Relaxed point defects in La2Ni3PdSb4 (Pccm)

Each is one defect in a periodic cell, named by the atoms that it adds and removes. Nearby atoms may have rearranged, and its site needn't be the most stable one. Unless it was free, the lattice is the bulk crystal's, which may come from another functional.

One Ni vacancy (La16Ni23Pd8Sb32), relaxed in r2SCAN:
79
Lattice="0 0 -12.8845 -6.4676 -10.0037 6.4423 -25.8706 -20.0075 0" pbc="T T T"
Sb -19.403 -15.006 -11.274
Ni -12.935 -10.004 -11.274
Sb -6.468 -5.002 -11.274
La -21.047 -17.564 -9.657
Ni -17.801 -16.17 -9.665
Sb -14.425 -11.337 -9.674
La -8.111 -7.558 -9.662
Ni -4.865 -6.168 -9.667
Sb -1.52 -1.314 -9.65
Sb -16.158 -15.023 -8.064
Ni -12.935 -10.004 -8.076
Pd -9.728 -10.006 -8.068
Sb -6.47 -5.011 -8.053
Ni 0 0 -8.068
Pd -22.61 -20.009 -8.038
Sb -3.245 -5.02 -8.042
Ni -17.784 -13.847 -6.458
Sb -7.988 -8.69 -6.456
La -30.721 -27.607 -6.428
Ni -27.473 -26.174 -6.441
Sb -24.371 -21.326 -6.439
Sb -20.893 -18.674 -6.432
La -17.764 -17.554 -6.444
Ni -14.538 -16.172 -6.439
La -14.579 -12.447 -6.448
Sb -11.45 -11.325 -6.447
Ni -4.864 -3.848 -6.442
La -1.643 -2.445 -6.443
Sb -29.106 -25.019 -4.829
Pd -22.624 -20.007 -4.832
Sb -16.171 -14.996 -4.834
Ni -12.935 -10.004 -4.832
Pd -9.709 -10.004 -4.832
Sb -6.468 -5.014 -4.832
Ni 0 0 -4.832
Sb -30.818 -28.698 -3.208
Ni -27.473 -23.843 -3.225
La -24.227 -22.453 -3.22
Sb -17.913 -18.674 -3.232
La -21.042 -17.554 -3.219
Ni -17.8 -16.159 -3.221
Ni -14.537 -13.841 -3.223
La -11.291 -12.447 -3.215
Sb -14.42 -11.325 -3.217
La -8.085 -7.599 -3.236
Ni -4.849 -6.161 -3.205
Sb -1.499 -1.318 -3.225
Sb -25.868 -25 -1.611
Pd -22.61 -20.006 -1.626
Sb -16.181 -14.988 -1.621
Ni -12.935 -10.004 -1.588
Pd -9.728 -10.002 -1.595
Sb -6.465 -5.011 -1.61
Sb -3.222 -4.984 -1.6
Ni 0 0 -1.596
La -30.695 -27.566 -0.001
Ni -27.474 -26.163 0
Sb -24.351 -21.321 -0.014
Sb -20.888 -18.686 -0.004
La -17.759 -17.564 -0.006
Ni -14.554 -16.165 -0.016
Ni -17.8 -13.839 0.004
La -14.574 -12.457 -0.002
Sb -11.445 -11.337 0.011
Sb -7.967 -8.685 0.004
Ni -4.866 -3.837 0.002
La -1.618 -2.405 0.014
Sb -25.871 -24.997 1.611
Pd -22.629 -20.007 1.611
Sb -16.168 -15.015 1.608
Pd -9.715 -10.004 1.611
Sb -3.232 -4.993 1.613
Sb -30.839 -28.693 3.217
Ni -27.489 -23.85 3.237
La -24.253 -22.412 3.207
Sb -17.918 -18.686 3.226
Ni -14.539 -13.852 3.221
La -11.296 -12.457 3.223
Sb -25.873 -25 4.832
